Relaxed crystal structures

Na4Cu3GaO8 (C2/m), relaxed in r2SCAN+U:
{"group": "C2/m", "cell": {"a": 12.012, "b": 5.547, "c": 6.177, "beta": 122.18}, "sites": [["Ga", "2a", 0, 0, 0], ["Cu", "2b", 0, 0.5, 0], ["Cu", "4e", 0.25, 0.25, 0], ["Na", "2c", 0, 0, 0.5], ["Na", "2d", 0, 0.5, 0.5], ["Na", "4f", 0.25, 0.25, 0.5], ["O", "4i", 0.2309, 0, 0.1779], ["O", "4i", 0.2699, 0.5, 0.2151], ["O", "8j", 0.0219, 0.2572, 0.2248]]}
